Relaxed structures: P4/mbm Mo3B2(110) on P63/mmc MnTe(10-10)

2 cells of Mo3B2(110) on 2 of MnTe(10-10), with [001] along [0001]; the film is strained by +4.6% and −3.2% in the plane and −0.1% along its normal. The learned potential PET-MAD placed the film on the substrate, for up to three pairs of terminations. DFT then relaxed up to 6 Å on each side of the interface, with the rest of the substrate held and the rest of the film rigid, and the same atoms of each slab alone.

The interface (24 B, 28 Mn, 36 Mo and 28 Te atoms), relaxed in r2SCAN+rVV10:
116
Lattice="0 6.5714 0 -8.2253 0 0 0 0 51.2" pbc="T T F"
Te -6.161 1.645 6.837
Te -2.048 1.645 6.837
Mn -8.22 0.162 8.234
Mn -4.107 0.162 8.234
Mn -8.219 3.128 8.237
Mn -4.106 3.128 8.237
Te -6.166 4.931 9.301
Te -2.053 4.931 9.301
Te -4.113 1.643 10.7
Te 0 1.643 10.7
Mn -6.171 3.305 11.858
Mn -2.058 3.305 11.858
Mn -6.17 6.56 11.861
Mn -2.057 6.56 11.861
Te -4.113 4.928 13.106
Te 0 4.928 13.106
Te -6.169 1.643 14.293
Te -2.056 1.643 14.293
Mn -4.113 0 15.48
Mn 0 0 15.48
Mn -4.113 3.286 15.48
Mn 0 3.286 15.48
Te -6.169 4.928 16.668
Te -2.056 4.928 16.668
Te -4.113 1.643 17.855
Te 0 1.643 17.855
Mn -6.169 0 19.042
Mn -2.056 0 19.042
Mn -6.169 3.286 19.042
Mn -2.056 3.286 19.042
Te -4.113 4.928 20.229
Te 0 4.928 20.229
Te -6.169 1.643 21.416
Te -2.056 1.643 21.416
Mn -4.113 0 22.604
Mn 0 0 22.604
Mn -4.113 3.286 22.604
Mn 0 3.286 22.604
Te -6.169 4.928 23.791
Te -2.056 4.928 23.791
Te -4.113 1.643 24.978
Te 0 1.643 24.978
Mn -6.146 3.284 26.199
Mn -2.084 3.288 26.189
Mn -6.126 6.55 26.224
Mn -2.106 6.552 26.225
Te -0.011 4.936 27.279
Te -4.119 4.896 27.504
Te -6.186 1.541 28.722
Te -2.063 1.527 28.747
Mn -0.019 3.222 29.345
Mn -4.141 2.959 30.125
Mn -4.145 0.049 30.162
Te -6.425 4.86 30.747
Te -1.91 4.836 30.771
Mn -0.079 0.914 31.11
Mo -4.202 4.765 32.553
Mo -4.204 1.509 32.661
Mo -6.308 3.124 32.939
Mo -2.112 3.115 32.945
Mo -6.267 6.455 32.979
Mo -2.151 6.46 32.975
Mo -0.098 1.502 33.85
Mo -0.097 4.787 33.858
B -4.211 3.171 34.211
B -4.21 6.395 34.215
B -7.38 3.142 35.149
B -7.378 6.43 35.15
B -1.043 6.43 35.15
Mo -5.649 1.501 35.195
Mo -2.777 1.499 35.199
B -1.041 3.142 35.151
Mo -5.658 4.778 35.154
Mo -2.762 4.778 35.156
B -4.211 3.143 36.095
B -4.211 6.419 36.096
Mo -0.098 4.787 36.629
Mo -0.098 1.498 36.653
Mo -2.149 3.15 37.28
Mo -6.272 3.152 37.279
Mo -6.272 6.417 37.279
Mo -2.15 6.416 37.28
Mo -4.211 1.497 37.926
Mo -4.211 4.783 37.926
B -0.098 3.14 38.44
B -0.098 6.425 38.44
Mo -6.905 1.501 39.392
Mo -1.518 1.492 39.394
B -5.136 3.139 39.394
B -3.285 3.14 39.394
Mo -6.905 4.787 39.392
Mo -1.518 4.778 39.394
B -5.136 6.425 39.394
B -3.285 6.426 39.394
B -0.098 3.14 40.33
B -0.098 6.425 40.33
Mo -4.212 1.495 40.871
Mo -4.212 4.781 40.871
Mo -6.262 3.137 41.51
Mo -2.159 3.137 41.511
Mo -6.262 6.423 41.51
Mo -2.159 6.423 41.511
Mo -0.099 1.494 42.187
Mo -0.099 4.78 42.187
B -4.211 3.135 42.609
B -4.211 6.421 42.609
B -7.45 3.141 43.523
B -0.972 3.137 43.519
B -7.45 6.427 43.523
B -0.972 6.423 43.519
Mo -5.622 1.495 43.603
Mo -2.803 1.49 43.603
Mo -5.622 4.78 43.603
Mo -2.803 4.775 43.603
B -4.21 3.135 44.316
B -4.21 6.42 44.316

The strained slab of P4/mbm Mo3B2(110) alone (24 B and 36 Mo atoms), relaxed in r2SCAN+rVV10:
60
Lattice="0 6.5714 0 -8.2253 0 0 0 0 25.6" pbc="T T F"
Mo -4.214 1.491 6.985
Mo -4.214 4.777 6.985
Mo -6.264 3.134 7.31
Mo -2.165 3.134 7.31
Mo -6.264 6.42 7.31
Mo -2.165 6.42 7.31
Mo -0.102 1.491 8.121
Mo -0.102 4.776 8.121
B -4.215 3.134 8.561
B -4.215 6.419 8.561
B -7.395 3.134 9.441
B -1.034 3.134 9.441
B -7.395 6.419 9.441
B -1.034 6.419 9.441
Mo -5.659 1.491 9.458
Mo -2.77 1.491 9.459
Mo -5.659 4.777 9.458
Mo -2.77 4.776 9.459
B -4.215 3.134 10.415
B -4.215 6.419 10.415
Mo -0.102 1.491 10.945
Mo -0.102 4.776 10.945
Mo -6.278 3.134 11.581
Mo -2.151 3.133 11.582
Mo -6.278 6.42 11.581
Mo -2.151 6.419 11.582
Mo -4.215 1.491 12.232
Mo -4.215 4.777 12.232
B -0.101 3.134 12.745
B -0.101 6.419 12.745
Mo -6.909 1.495 13.697
Mo -1.521 1.486 13.699
B -5.14 3.134 13.699
B -3.288 3.134 13.699
Mo -6.909 4.781 13.697
Mo -1.521 4.772 13.699
B -5.14 6.419 13.699
B -3.288 6.42 13.699
B -0.102 3.134 14.636
B -0.102 6.419 14.636
Mo -4.215 1.489 15.176
Mo -4.215 4.775 15.176
Mo -6.266 3.131 15.816
Mo -2.163 3.131 15.816
Mo -6.266 6.417 15.816
Mo -2.163 6.417 15.816
Mo -0.102 1.489 16.492
Mo -0.102 4.774 16.492
B -4.214 3.129 16.914
B -4.214 6.415 16.914
B -7.454 3.135 17.828
B -0.976 3.131 17.824
B -7.454 6.421 17.828
B -0.976 6.417 17.824
Mo -5.626 1.489 17.908
Mo -2.807 1.484 17.909
Mo -5.626 4.774 17.908
Mo -2.807 4.769 17.909
B -4.214 3.129 18.621
B -4.214 6.415 18.621

The interface (24 B, 28 Mn, 36 Mo and 28 Te atoms), relaxed in r2SCAN+rVV10:
116
Lattice="0 6.5714 0 -8.2253 0 0 0 0 50.4" pbc="T T F"
Te -6.161 1.645 6.737
Te -2.048 1.645 6.737
Mn -8.22 0.162 8.134
Mn -4.107 0.162 8.134
Mn -8.219 3.128 8.137
Mn -4.106 3.128 8.137
Te -6.166 4.931 9.201
Te -2.053 4.931 9.201
Te -4.113 1.643 10.6
Te 0 1.643 10.6
Mn -6.171 3.305 11.758
Mn -2.058 3.305 11.758
Mn -6.17 6.56 11.76
Mn -2.057 6.56 11.76
Te -4.113 4.928 13.006
Te 0 4.928 13.006
Te -6.169 1.643 14.193
Te -2.056 1.643 14.193
Mn -4.113 0 15.38
Mn 0 0 15.38
Mn -4.113 3.286 15.38
Mn 0 3.286 15.38
Te -6.169 4.928 16.567
Te -2.056 4.928 16.567
Te -4.113 1.643 17.755
Te 0 1.643 17.755
Mn -6.169 0 18.942
Mn -2.056 0 18.942
Mn -6.169 3.286 18.942
Mn -2.056 3.286 18.942
Te -4.113 4.928 20.129
Te 0 4.928 20.129
Te -6.169 1.643 21.316
Te -2.056 1.643 21.316
Mn -4.113 0 22.504
Mn 0 0 22.504
Mn -4.113 3.286 22.504
Mn 0 3.286 22.504
Te -6.169 4.928 23.691
Te -2.056 4.928 23.691
Te -4.113 1.643 24.878
Te 0 1.643 24.878
Mn -6.125 3.304 26.069
Mn -2.108 3.285 26.091
Mn -6.088 6.552 26.127
Mn -2.143 0.004 26.155
Te -0.01 4.972 27.154
Te -4.105 4.894 27.296
Te -6.011 1.634 28.535
Te -2.141 1.563 28.699
Mn -8.2 3.14 29.115
Mn -7.964 0.708 30.258
Te -6.316 4.895 30.359
Te -1.78 4.843 30.517
Mn -4.054 2.951 30.854
Mn -4.035 6.538 30.948
B -5.025 1.471 32.232
B -5.023 4.757 32.219
Mo -0.907 3.097 32.609
Mo -0.928 6.422 32.66
Mo -7.109 1.475 32.981
Mo -2.941 1.484 33.047
Mo -2.995 4.741 33.032
Mo -7.062 4.765 33.053
Mo -5.035 3.089 33.839
Mo -5.025 6.428 33.854
B -0.896 1.483 34.301
B -0.904 4.75 34.279
B -5.959 1.476 35.24
B -4.088 1.476 35.25
Mo -7.686 3.112 35.189
Mo -2.356 3.125 35.191
B -5.971 4.762 35.224
B -4.085 4.76 35.223
Mo -7.685 6.411 35.197
Mo -2.355 6.397 35.199
B -0.901 4.76 36.147
B -0.911 1.478 36.166
Mo -5.022 3.129 36.658
Mo -5.023 6.393 36.665
Mo -7.079 1.481 37.349
Mo -2.96 1.477 37.344
Mo -7.085 4.762 37.35
Mo -2.958 4.762 37.344
Mo -0.908 3.12 37.988
Mo -0.908 6.406 37.988
B -5.02 1.477 38.501
B -5.02 4.763 38.501
Mo -6.436 3.122 39.421
Mo -3.605 3.12 39.42
Mo -6.436 6.408 39.421
Mo -3.605 6.405 39.42
B -8.209 1.477 39.452
B -1.83 1.476 39.452
B -8.209 4.763 39.452
B -1.83 4.762 39.452
B -5.019 1.477 40.398
B -5.019 4.763 40.398
Mo -0.908 3.119 40.885
Mo -0.908 6.404 40.885
Mo -7.108 1.476 41.585
Mo -2.931 1.475 41.585
Mo -7.108 4.762 41.585
Mo -2.931 4.761 41.585
Mo -5.02 3.118 42.225
Mo -5.02 6.404 42.225
B -0.911 1.473 42.845
B -0.911 4.758 42.845
Mo -7.636 3.116 43.512
Mo -2.41 3.115 43.516
Mo -7.636 6.402 43.512
Mo -2.41 6.4 43.516
B -5.917 1.474 43.578
B -4.124 1.477 43.582
B -5.917 4.759 43.578
B -4.124 4.763 43.582

The strained slab of P4/mbm Mo3B2(110) alone (24 B and 36 Mo atoms), relaxed in r2SCAN+rVV10:
60
Lattice="0 6.5714 0 -8.2253 0 0 0 0 25.6" pbc="T T F"
B -5.027 1.492 7.175
B -5.027 4.778 7.175
Mo -0.914 3.135 7.558
Mo -0.914 6.421 7.558
Mo -7.097 1.492 7.849
Mo -2.957 1.492 7.849
Mo -7.097 4.778 7.849
Mo -2.957 4.778 7.849
Mo -5.027 3.135 8.689
Mo -5.027 6.421 8.689
B -0.914 1.492 9.146
B -0.914 4.778 9.146
Mo -7.694 3.135 10.04
Mo -2.359 3.135 10.04
Mo -7.694 6.421 10.04
Mo -2.359 6.421 10.04
B -5.972 1.492 10.071
B -4.082 1.492 10.071
B -5.972 4.778 10.071
B -4.082 4.778 10.071
B -0.914 1.492 10.992
B -0.914 4.778 10.992
Mo -5.027 3.135 11.514
Mo -5.027 6.421 11.514
Mo -7.087 1.493 12.189
Mo -2.967 1.492 12.189
Mo -7.087 4.778 12.189
Mo -2.967 4.778 12.189
Mo -0.915 3.135 12.829
Mo -0.915 6.421 12.829
B -5.027 1.492 13.342
B -5.027 4.778 13.342
B -8.216 1.492 14.293
B -1.837 1.492 14.293
Mo -6.444 3.137 14.262
Mo -3.612 3.135 14.261
B -8.216 4.778 14.293
B -1.837 4.777 14.293
Mo -6.444 6.423 14.262
Mo -3.612 6.421 14.261
B -5.026 1.492 15.239
B -5.026 4.778 15.239
Mo -0.915 3.134 15.726
Mo -0.915 6.42 15.726
Mo -7.115 1.491 16.426
Mo -2.938 1.49 16.426
Mo -7.115 4.777 16.426
Mo -2.938 4.776 16.426
Mo -5.027 3.133 17.066
Mo -5.027 6.419 17.066
B -0.918 1.488 17.686
B -0.918 4.774 17.686
B -5.924 1.489 18.419
B -4.131 1.492 18.423
Mo -7.643 3.131 18.353
Mo -2.417 3.13 18.357
B -5.924 4.774 18.419
B -4.131 4.778 18.423
Mo -7.643 6.417 18.353
Mo -2.417 6.415 18.357

The interface (24 B, 28 Mn, 36 Mo and 28 Te atoms), relaxed in r2SCAN+rVV10:
116
Lattice="0 6.5714 0 -8.2253 0 0 0 0 50.4" pbc="T T F"
Te -6.161 1.645 6.653
Te -2.048 1.645 6.653
Mn -8.22 0.162 8.05
Mn -4.107 0.162 8.05
Mn -8.219 3.128 8.052
Mn -4.106 3.128 8.052
Te -6.166 4.931 9.117
Te -2.053 4.931 9.117
Te -4.113 1.643 10.516
Te 0 1.643 10.516
Mn -6.171 3.305 11.674
Mn -2.058 3.305 11.674
Mn -6.17 6.56 11.676
Mn -2.057 6.56 11.676
Te -4.113 4.928 12.922
Te 0 4.928 12.922
Te -6.169 1.643 14.109
Te -2.056 1.643 14.109
Mn -4.113 0 15.296
Mn 0 0 15.296
Mn -4.113 3.286 15.296
Mn 0 3.286 15.296
Te -6.169 4.928 16.483
Te -2.056 4.928 16.483
Te -4.113 1.643 17.671
Te 0 1.643 17.671
Mn -6.169 0 18.858
Mn -2.056 0 18.858
Mn -6.169 3.286 18.858
Mn -2.056 3.286 18.858
Te -4.113 4.928 20.045
Te 0 4.928 20.045
Te -6.169 1.643 21.232
Te -2.056 1.643 21.232
Mn -4.113 0 22.419
Mn 0 0 22.419
Mn -4.113 3.286 22.419
Mn 0 3.286 22.419
Te -6.169 4.928 23.607
Te -2.056 4.928 23.607
Te -4.113 1.643 24.794
Te 0 1.643 24.794
Mn -6.136 3.291 25.984
Mn -2.111 3.27 26.004
Mn -6.144 6.524 26.019
Mn -2.103 6.538 26.072
Te -0.039 4.857 27.143
Te -4.137 4.885 27.267
Te -6.163 1.635 28.411
Te -2.193 1.457 28.61
Mn -0.104 2.996 29.252
Mn -4.421 3.176 29.996
Mn -4.375 0.335 30.146
Te -6.574 5.094 30.348
Te -2.013 4.66 30.438
Mn -0.62 0.311 31.348
B -4.697 1.822 31.817
B -4.707 5.131 31.888
Mo -6.179 0.178 32.688
Mo -3.262 0.186 32.686
B -7.966 1.838 32.701
B -1.495 1.824 32.746
Mo -6.15 3.481 32.69
Mo -3.277 3.471 32.672
B -1.434 5.065 32.73
B -7.938 5.09 32.852
B -4.719 1.814 33.585
B -4.723 5.098 33.666
Mo -0.609 3.438 34.187
Mo -0.612 0.164 34.25
Mo -6.785 1.808 34.773
Mo -2.668 1.808 34.791
Mo -6.777 5.087 34.819
Mo -2.658 5.09 34.787
Mo -4.728 0.162 35.479
Mo -4.728 3.434 35.477
B -0.612 1.8 35.99
B -0.613 5.09 35.997
Mo -7.384 0.163 36.922
Mo -2.071 0.154 36.915
B -5.647 1.801 36.908
B -3.812 1.8 36.915
Mo -7.385 3.445 36.914
Mo -2.069 3.451 36.901
B -5.637 5.088 36.919
B -3.812 5.088 36.913
B -0.613 1.804 37.873
B -0.613 5.09 37.873
Mo -4.727 0.16 38.389
Mo -4.727 3.446 38.389
Mo -6.79 1.804 39.031
Mo -2.662 1.801 39.031
Mo -6.79 5.09 39.031
Mo -2.662 5.087 39.031
Mo -0.614 0.161 39.664
Mo -0.614 3.446 39.664
B -4.726 1.802 40.202
B -4.726 5.088 40.202
Mo -6.178 0.161 41.141
Mo -3.275 0.16 41.141
Mo -6.178 3.447 41.141
Mo -3.275 3.445 41.141
B -7.923 1.804 41.167
B -1.527 1.803 41.166
B -7.923 5.089 41.167
B -1.527 5.088 41.166
B -4.724 1.801 42.068
B -4.724 5.087 42.068
Mo -0.614 0.16 42.513
Mo -0.614 3.445 42.513
Mo -6.769 1.802 43.273
Mo -2.678 1.802 43.271
Mo -6.769 5.087 43.273
Mo -2.678 5.088 43.271
Mo -4.73 0.159 43.641
Mo -4.73 3.444 43.641

The strained slab of P4/mbm Mo3B2(110) alone (24 B and 36 Mo atoms), relaxed in r2SCAN+rVV10:
60
Lattice="0 6.5714 0 -8.2253 0 0 0 0 25.6" pbc="T T F"
B -4.748 1.757 6.976
B -4.748 5.042 6.976
Mo -6.161 0.114 7.682
Mo -3.336 0.114 7.682
B -7.987 1.757 7.726
B -1.51 1.757 7.727
Mo -6.161 3.399 7.682
Mo -3.336 3.4 7.682
B -7.987 5.043 7.726
B -1.51 5.042 7.727
B -4.748 1.757 8.699
B -4.748 5.042 8.699
Mo -0.636 0.114 9.119
Mo -0.636 3.4 9.119
Mo -6.818 1.757 9.779
Mo -2.679 1.757 9.779
Mo -6.818 5.043 9.779
Mo -2.679 5.043 9.779
Mo -4.748 0.114 10.429
Mo -4.748 3.4 10.429
B -0.635 1.757 10.951
B -0.635 5.043 10.951
Mo -7.417 0.114 11.89
Mo -2.08 0.114 11.89
B -5.666 1.757 11.893
B -3.83 1.757 11.894
Mo -7.417 3.4 11.89
Mo -2.08 3.4 11.89
B -5.666 5.042 11.893
B -3.83 5.042 11.894
B -0.635 1.758 12.853
B -0.635 5.043 12.853
Mo -4.749 0.114 13.369
Mo -4.749 3.4 13.369
Mo -6.812 1.758 14.01
Mo -2.684 1.755 14.011
Mo -6.812 5.043 14.01
Mo -2.684 5.041 14.011
Mo -0.636 0.114 14.643
Mo -0.636 3.4 14.643
B -4.748 1.756 15.182
B -4.748 5.041 15.182
Mo -6.2 0.115 16.121
Mo -3.297 0.113 16.12
B -7.945 1.757 16.147
B -1.549 1.756 16.146
Mo -6.2 3.4 16.121
Mo -3.297 3.399 16.12
B -7.945 5.043 16.147
B -1.549 5.042 16.146
B -4.746 1.755 17.048
B -4.746 5.04 17.048
Mo -0.636 0.113 17.493
Mo -0.636 3.399 17.493
Mo -6.791 1.755 18.253
Mo -2.7 1.756 18.251
Mo -6.791 5.041 18.253
Mo -2.7 5.041 18.251
Mo -4.752 0.112 18.621
Mo -4.752 3.398 18.621
